Relaxed structures from a DFT study of an N dangling bond (backed by two Ga and one Al) near the interface of Si3N4 on the polar faces of Al0.25Ga0.75N

They can include metastable forms and reference structures, such as a clean host or a free molecule. Learned potentials proposed many of the starting structures, and made any amorphous part.

A periodic cell (Al40Ga110H41N292Si100, net moment 1 μB), relaxed in HSE06:
583
Lattice="11.0371 11.4701 0 -11.9201 11.4701 0 -0.3003 -0.2072 23.7841" pbc="T T T"
H -4.186 10.315 0.019
H 7.282 10.328 0.015
N 0.039 6.633 0.532
N -1.722 12.673 0.472
N 9.757 12.674 0.471
N -0.4 18.102 0.532
N -2.305 4.411 0.676
N -2.747 15.882 0.677
N 0.748 3.522 0.834
N 2.118 8.901 0.841
N -0.918 9.683 0.826
N -7.173 11.076 0.768
N 4.305 11.08 0.768
N -4.927 13.447 0.8
N 6.549 13.452 0.802
N -8.089 14.184 0.831
N 3.39 14.188 0.83
N 0.309 14.994 0.834
N -5.83 16.49 0.765
N 5.648 16.498 0.763
N 1.682 20.371 0.845
N -1.357 21.153 0.826
N -3.174 7.373 0.918
N -6.235 8.042 0.914
N -3.61 18.842 0.913
N 3.092 5.798 0.958
N -4.008 10.42 1.006
N 7.473 10.429 1
N -10.284 11.887 0.957
N 1.194 11.887 0.958
N 2.659 17.278 0.962
N 5.241 8.035 1.113
Ga -3.176 13.969 1.242
Ga 8.302 13.97 1.241
Ga -1.339 7.859 1.332
Al -2.229 10.972 1.317
Al 9.254 10.974 1.314
Ga -1.775 19.328 1.33
Al 0.405 1.679 1.354
Ga -0.528 4.874 1.392
Ga -3.645 5.574 1.441
Ga 1.788 7.051 1.372
Al 0.834 10.191 1.421
Ga -5.382 11.742 1.422
Ga 6.095 11.747 1.424
Ga -8.557 12.363 1.434
Ga 2.92 12.368 1.433
Al -0.037 13.151 1.355
Ga -6.232 14.656 1.395
Ga 5.245 14.664 1.396
Ga -0.969 16.344 1.392
Ga -4.089 17.045 1.441
Ga 1.347 18.522 1.373
Al 0.397 21.661 1.422
Ga 2.573 4.088 1.457
Al 4.756 6.235 1.455
Ga -4.491 8.631 1.544
Ga 7.015 8.642 1.538
Ga -7.578 9.33 1.494
Ga 3.883 9.347 1.496
Ga 2.137 15.566 1.456
Al 4.322 17.739 1.453
N -2.253 10.938 3.235
N 9.228 10.939 3.232
N 0.357 1.757 3.271
N -2.687 2.517 3.251
N -0.516 4.847 3.306
N -1.378 7.842 3.293
N 0.858 10.076 3.329
N -0.085 13.228 3.271
N -3.129 13.986 3.251
N -0.957 16.318 3.306
N -1.817 19.311 3.291
N 0.419 21.546 3.329
N 2.572 4.053 3.404
N -3.653 5.548 3.365
N -6.653 6.33 3.374
N 4.821 6.318 3.382
N 1.731 7.113 3.369
N -7.582 9.322 3.42
N 3.889 9.33 3.429
N -5.394 11.674 3.37
N 6.084 11.677 3.371
N -8.427 12.425 3.381
N 3.051 12.428 3.38
N -6.259 14.789 3.355
N 5.219 14.793 3.355
N 2.132 15.526 3.403
N -4.095 17.018 3.365
N 1.291 18.584 3.37
N -4.531 8.614 3.452
N 6.958 8.617 3.455
Ga -2.277 4.287 3.949
Al 3.034 5.826 3.923
Ga -0.934 9.648 3.93
Ga -10.234 11.917 3.914
Ga 1.244 11.918 3.914
Ga -1.823 12.713 3.94
Ga 9.656 12.714 3.94
Ga -4.922 13.482 3.926
Ga 6.556 13.486 3.925
Ga -2.717 15.757 3.949
Al 2.599 17.3 3.918
Ga -1.374 21.118 3.929
Ga 0.801 3.52 3.964
Ga -0.035 6.608 3.991
Ga -3.149 7.342 3.977
Al -6.263 8.079 4.014
Al 5.215 8.079 3.999
Al 2.133 8.854 3.999
Ga -4.026 10.435 3.969
Ga 7.455 10.44 3.971
Ga -7.135 11.143 4.034
Ga 4.344 11.149 4.037
Ga -8.017 14.224 3.988
Ga 3.461 14.227 3.987
Ga 0.361 14.992 3.963
Al -5.829 16.52 3.976
Al 5.647 16.527 3.974
Ga -0.474 18.078 3.991
Ga -3.586 18.81 3.978
Al 1.697 20.324 3.997
N 2.997 5.841 5.848
N 2.557 17.313 5.846
N -1.382 1.226 5.893
N 0.774 3.543 5.919
N -2.227 4.299 5.899
N -0.033 6.558 5.941
N -3.144 7.359 5.913
N -6.286 8.128 5.893
N 5.192 8.128 5.884
N -9.315 8.851 5.898
N 2.162 8.851 5.899
N -0.944 9.65 5.881
N -4.056 10.454 5.921
N 7.423 10.456 5.921
N -10.226 11.93 5.889
N 1.252 11.93 5.889
N -1.823 12.696 5.893
N -4.932 13.427 5.899
N 6.546 13.428 5.899
N -8.026 14.219 5.929
N 3.453 14.22 5.929
N 0.333 15.014 5.918
N -2.668 15.769 5.899
N -5.812 16.51 5.86
N 5.666 16.512 5.859
N -0.473 18.028 5.941
N -3.584 18.829 5.913
N -1.385 21.12 5.88
N -7.11 11.129 5.985
N 4.368 11.13 5.986
Ga -2.717 2.498 6.511
Ga 2.568 4.05 6.521
Al -0.497 4.801 6.522
Ga -3.605 5.557 6.497
Ga -6.705 6.319 6.514
Ga 4.774 6.32 6.51
Al 1.721 7.092 6.491
Ga -1.366 7.873 6.533
Ga -4.503 8.643 6.504
Ga 6.974 8.643 6.501
Al -7.584 9.364 6.522
Al 3.895 9.363 6.519
Ga -10.647 10.146 6.546
Ga 0.83 10.146 6.547
Ga -2.268 10.916 6.543
Ga 9.211 10.916 6.543
Al -5.373 11.682 6.531
Al 6.106 11.684 6.531
Ga -3.159 13.968 6.511
Ga -6.252 14.726 6.532
Ga 5.227 14.728 6.532
Ga 2.127 15.521 6.52
Al -0.938 16.271 6.522
Ga -4.046 17.026 6.498
Al 1.281 18.563 6.489
Ga -1.807 19.343 6.533
Ga 0.385 1.736 6.555
Ga -8.468 12.433 6.562
Ga 3.01 12.435 6.563
Ga -0.057 13.207 6.555
N -0.488 4.789 8.418
N -3.652 5.552 8.432
N 1.725 7.093 8.381
N -4.533 8.625 8.448
N 6.945 8.625 8.446
N -7.556 9.327 8.413
N 3.922 9.327 8.41
N -5.383 11.685 8.435
N 6.095 11.685 8.435
N -0.929 16.259 8.418
N -4.093 17.022 8.433
N 1.284 18.564 8.38
N 0.416 1.699 8.526
N -2.722 2.501 8.453
N 2.611 4.006 8.481
N -6.653 6.314 8.473
N 4.826 6.314 8.471
N -1.374 7.909 8.474
N -10.633 10.189 8.518
N 0.845 10.189 8.519
N -2.268 10.913 8.494
N 9.211 10.913 8.494
N -8.498 12.469 8.524
N 2.981 12.47 8.524
N -0.025 13.169 8.525
N -3.163 13.971 8.453
N -6.289 14.752 8.49
N 5.189 14.753 8.489
N 2.169 15.477 8.481
N -1.815 19.379 8.474
Ga -2.28 4.309 9.028
Ga -0.039 6.601 9.025
Ga -3.166 7.358 9.016
Al -6.256 8.088 9.028
Al 5.222 8.088 9.026
Ga -2.722 15.779 9.028
Al -5.814 16.502 9.049
Ga -0.48 18.071 9.024
Ga -3.608 18.828 9.015
Ga -1.391 1.234 9.107
Ga 0.843 3.514 9.129
Al -5.373 5.031 9.05
Ga 3.022 5.813 9.089
Ga -9.325 8.855 9.107
Ga 2.154 8.856 9.107
Ga -4.052 10.407 9.085
Ga 7.426 10.407 9.084
Ga -7.168 11.132 9.063
Ga 4.31 11.131 9.062
Ga -1.833 12.704 9.107
Ga -4.94 13.468 9.091
Ga 6.539 13.468 9.091
Al -8.023 14.226 9.102
Al 3.456 14.227 9.101
Ga 0.402 14.984 9.129
Ga 2.58 17.283 9.089
Ga -0.92 9.692 9.19
Al -10.203 11.922 9.165
Al 1.275 11.922 9.165
Ga -1.361 21.162 9.19
N -5.351 4.998 10.944
N -0.019 6.639 10.948
N -3.137 7.379 10.924
N -6.268 8.082 10.916
N 5.211 8.082 10.914
N -5.793 16.469 10.943
N -0.46 18.11 10.948
N -3.579 18.849 10.923
N -2.284 4.311 10.951
N 2.964 5.84 11.036
N -4.049 10.409 11.048
N 7.43 10.409 11.047
N -7.213 11.045 11.004
N 4.265 11.044 11.003
N -8.018 14.233 11.001
N 3.46 14.233 11.001
N -2.725 15.781 10.951
N 2.522 17.31 11.036
N -1.411 1.293 11.05
N 0.819 3.495 11.126
N -9.302 8.805 11.075
N 2.177 8.805 11.075
N -10.234 11.92 11.088
N 1.244 11.92 11.088
N -1.853 12.763 11.05
N -4.883 13.449 11.061
N 6.596 13.449 11.061
N 0.378 14.965 11.125
N -0.923 9.752 11.209
N -1.364 21.222 11.209
Ga -0.511 4.863 11.525
Ga -0.952 16.333 11.525
Al 0.353 1.707 11.644
Al -2.693 2.577 11.576
Ga -3.618 5.617 11.581
Ga -6.697 6.269 11.557
Ga 4.782 6.269 11.557
Ga -1.382 7.897 11.602
Ga -4.497 8.593 11.564
Ga 6.982 8.593 11.563
Al -7.553 9.262 11.599
Al 3.925 9.262 11.599
Ga -5.456 11.636 11.592
Ga 6.023 11.636 11.591
Al -0.089 13.177 11.644
Al -3.134 14.047 11.576
Ga -6.252 14.697 11.627
Ga 5.227 14.697 11.627
Ga -4.06 17.088 11.58
Ga -1.824 19.367 11.602
Al 1.668 7.07 11.674
Ga -8.446 12.434 11.703
Ga 3.033 12.434 11.702
Al 1.226 18.54 11.675
Ga 2.604 4.056 11.781
Ga -2.348 11.025 11.753
Ga 9.13 11.025 11.753
Ga 2.162 15.526 11.781
Ga -10.537 10.115 11.864
Ga 0.942 10.115 11.864
H 0.236 1.507 13.223
H -0.205 12.978 13.223
H -8.214 12.589 13.286
H 3.264 12.588 13.285
N -2.536 2.944 13.382
N 6.974 8.273 13.45
N -5.824 11.495 13.426
N 5.654 11.495 13.425
N -2.978 14.414 13.382
N -0.683 5.197 13.452
N -3.403 5.765 13.495
N -6.471 6.101 13.455
N 5.008 6.101 13.454
N 1.386 7.156 13.547
N -1.494 7.81 13.495
N -4.504 8.273 13.451
N -1.125 16.667 13.452
N -3.844 17.235 13.495
N 0.945 18.626 13.547
N -1.935 19.28 13.494
N -7.426 8.685 13.553
N 4.053 8.685 13.552
N 2.948 4.278 13.658
N -6.35 14.608 13.732
N 5.129 14.608 13.732
N 2.506 15.748 13.658
N -9.909 9.832 13.813
N 1.57 9.832 13.813
N -2.9 11.475 13.807
N 8.578 11.474 13.807
H -0.019 4.533 13.876
Si -2.326 4.564 13.928
H -7.219 9.618 13.943
H 4.259 9.618 13.943
H -5.38 14.863 13.945
H 6.099 14.863 13.945
Si -2.768 16.034 13.928
H -0.46 16.003 13.876
Si -3.089 7.407 14.007
Si -5.995 7.611 14.041
Si 5.484 7.612 14.041
Si -3.53 18.877 14.006
Si -0.22 6.838 14.113
Si -0.661 18.309 14.113
Si -7.372 16.121 14.215
Si 4.106 16.121 14.215
H 0.451 2.65 14.306
Si 2.378 8.346 14.313
H 0.01 14.12 14.306
Si 1.937 19.816 14.313
H -2.161 10.983 14.359
H 9.317 10.982 14.358
Si -4.523 11.195 14.489
Si 6.955 11.195 14.488
Si -6.309 12.824 14.456
Si 5.17 12.824 14.455
Si -3.077 13.197 14.567
Si 8.401 13.196 14.566
N 0.555 3.39 15.009
N 0.113 14.861 15.009
Si 2.174 3.907 15.125
Si -10.58 10.606 15.11
Si 0.898 10.606 15.11
Si 1.732 15.377 15.125
N -4.656 12.861 15.151
N 6.823 12.861 15.15
N -10.391 12.277 15.38
N 1.087 12.277 15.38
N -0.805 10.655 15.53
N -1.246 22.126 15.53
N -2.274 4.317 15.595
N -2.716 15.787 15.595
N -3.02 7.854 15.713
N -8.551 14.217 15.708
N 2.927 14.217 15.707
N -3.461 19.325 15.712
N -1.376 1.84 15.765
N -5.795 7.658 15.752
N 5.684 7.657 15.752
N -4.893 10.183 15.788
N 6.585 10.182 15.787
N -7.259 11.949 15.771
N 4.22 11.949 15.77
N -1.818 13.31 15.765
N -0.391 6.789 15.865
N -7.223 16.31 15.947
N 4.256 16.309 15.947
N -0.833 18.259 15.865
Si -0.861 3.461 16.025
N -8.674 8.05 16.005
N 2.804 8.049 16.004
Si -1.303 14.931 16.024
Si -0.095 0.811 16.135
Si -0.537 12.281 16.135
Si -8.895 12.656 16.144
Si 2.584 12.656 16.143
H -2.438 5.107 16.202
H -2.879 16.577 16.202
N 1.942 5.256 16.253
Si -4.449 8.592 16.289
Si 7.03 8.592 16.289
N 1.501 16.726 16.253
Si -1.677 7.584 16.747
Si -7.11 7.935 16.745
Si 4.369 7.934 16.745
N -10.197 10.024 16.747
N 1.281 10.024 16.747
Si -2.119 19.054 16.747
Si -6.211 10.872 16.777
Si 5.268 10.871 16.776
Si -7.389 14.82 16.842
Si 4.089 14.819 16.843
H -5.508 13.532 16.927
H 5.97 13.532 16.927
Si 0.487 5.753 17.005
Si 0.045 17.223 17.005
Si 3.435 5.4 17.056
Si -0.369 10.202 17.149
Si 2.993 16.869 17.055
Si -0.81 21.672 17.149
Si -8.972 9.165 17.445
Si 2.506 9.165 17.445
N -7.24 9.581 17.375
N 4.238 9.581 17.374
N -0.414 4.217 17.467
N -0.855 15.687 17.467
N -6.234 13.837 17.581
N 5.244 13.836 17.581
H -4.671 6.055 17.697
H -5.112 17.526 17.698
N -1.183 8.918 17.787
N -9.33 12.833 17.788
N 2.149 12.833 17.788
N -1.624 20.388 17.786
N -0.145 0.318 17.858
N -2.079 6.434 17.943
N -0.588 11.787 17.859
N -2.52 17.904 17.942
N 4.048 6.709 17.951
N -4.402 8.774 18.005
N 7.078 8.774 18.004
N -5.08 11.597 18.032
N 6.399 11.597 18.031
N 3.607 18.179 17.951
N 3.494 4.013 18.061
N 3.052 15.482 18.061
H -9.892 12.099 18.19
H 1.589 12.097 18.191
N 0.6 6.751 18.438
N 0.16 18.221 18.438
H -3.178 13.619 18.528
H 8.301 13.618 18.527
Si -3.55 5.998 18.651
Si -4.114 10.367 18.73
Si 7.365 10.366 18.729
Si -3.991 17.469 18.651
Si -9.246 14.207 18.797
Si 2.232 14.206 18.797
Si -1.418 3.896 18.905
Si -1.86 15.366 18.905
N -1.828 2.214 18.977
Si -6.019 12.759 19.01
Si 5.46 12.756 19.01
N -2.271 13.684 18.977
N -3.124 4.435 19.2
Si -0.912 6.518 19.227
N -9.371 8.85 19.182
N 2.107 8.85 19.182
N -3.566 15.906 19.202
Si -1.353 17.988 19.226
Si -1.115 0.689 19.274
Si -1.557 12.159 19.274
N -2.505 10.678 19.352
N 8.975 10.678 19.35
Si -1.373 9.302 19.486
Si -1.814 20.772 19.485
Si -4.98 8.13 19.567
Si 6.499 8.131 19.567
Si 4.27 6.288 19.672
Si 3.829 17.754 19.67
N 1.302 3.037 19.826
Si 1.6 7.27 19.785
N -6.941 11.412 19.811
N 4.538 11.411 19.81
N 0.859 14.506 19.825
Si 1.159 18.74 19.785
N -0.547 4.984 19.932
N -0.989 16.454 19.931
N -8.104 13.77 19.979
N 3.373 13.768 19.98
N -6.5 16.385 20.033
N 4.979 16.382 20.028
N 2.56 5.867 20.125
N -3.983 6.866 20.1
N -6.587 7.931 20.119
N 4.892 7.934 20.115
N 2.119 17.336 20.125
N -4.423 18.338 20.1
N -1.585 7.779 20.169
N -4.841 9.758 20.169
N 6.64 9.758 20.169
N -5.524 13.963 20.226
N 5.954 13.961 20.224
N -2.024 19.249 20.168
Si -4.376 4.06 20.294
Si -4.818 15.534 20.296
N -0.027 9.894 20.435
Si -9.761 10.068 20.421
Si 1.718 10.068 20.421
N -9.782 11.795 20.358
N 1.696 11.794 20.358
N -0.469 21.365 20.435
Si 1.126 4.664 20.467
Si 0.684 16.133 20.467
Si -7.027 14.845 20.614
Si 4.452 14.842 20.612
Si -6.696 9.746 20.65
Si 4.785 9.743 20.654
Si -8.149 12.208 20.654
Si 3.329 12.205 20.654
Si 1.128 1.605 20.905
Si 0.686 13.074 20.905
N -0.49 0.94 20.996
H -0.385 10.706 20.951
N -0.932 12.41 20.997
H -0.826 22.176 20.951
Si -2.789 7.378 21.318
H 0.146 8.225 21.348
Si -3.229 18.851 21.318
H -0.294 19.695 21.347
N 0.693 7.366 21.398
N 0.253 18.836 21.398
N -8.339 9.894 21.516
N 3.141 9.897 21.514
Si -4.218 10.094 21.767
Si 7.263 10.095 21.766
N -4.133 4.327 22.033
N -3.546 11.748 22.02
N 7.934 11.751 22.016
N -4.577 15.803 22.035
N 0.771 4.831 22.181
N -1.936 6.032 22.212
N -3.281 8.745 22.176
N 8.207 8.75 22.174
N 0.33 16.301 22.181
N -2.377 17.503 22.212
N -5.948 10.152 22.253
N 5.535 10.161 22.252
H -4.352 12.296 22.339
H 7.127 12.301 22.325
N -7.854 12.414 22.331
N 3.624 12.413 22.332
N -7.416 15.119 22.269
N 4.065 15.116 22.268
Si -1.667 1.258 22.374
N 1.666 2.3 22.394
N -1.372 3.037 22.381
H -6.017 6.142 22.394
H 5.452 6.158 22.42
Si -2.11 12.727 22.375
N 1.224 13.769 22.394
N -1.815 14.507 22.382
Si -0.17 6.241 22.491
Si -0.611 17.711 22.491
Si -2.523 4.408 22.687
Si -2.966 15.879 22.687
Si -7.428 10.831 22.803
Si 4.054 10.829 22.802
Si -6.164 16.231 22.791
Si 5.319 16.222 22.792
Si 0.366 3.351 22.894
Si -8.5 13.886 22.894
Si 2.978 13.884 22.893
Si -0.076 14.821 22.894
H 1.89 8.681 23.606
H -1.267 9.458 23.588
H 1.45 20.153 23.609
H -1.706 20.928 23.588
H -3.527 7.33 23.693
H -6.505 7.887 23.679
H -3.964 18.796 23.687
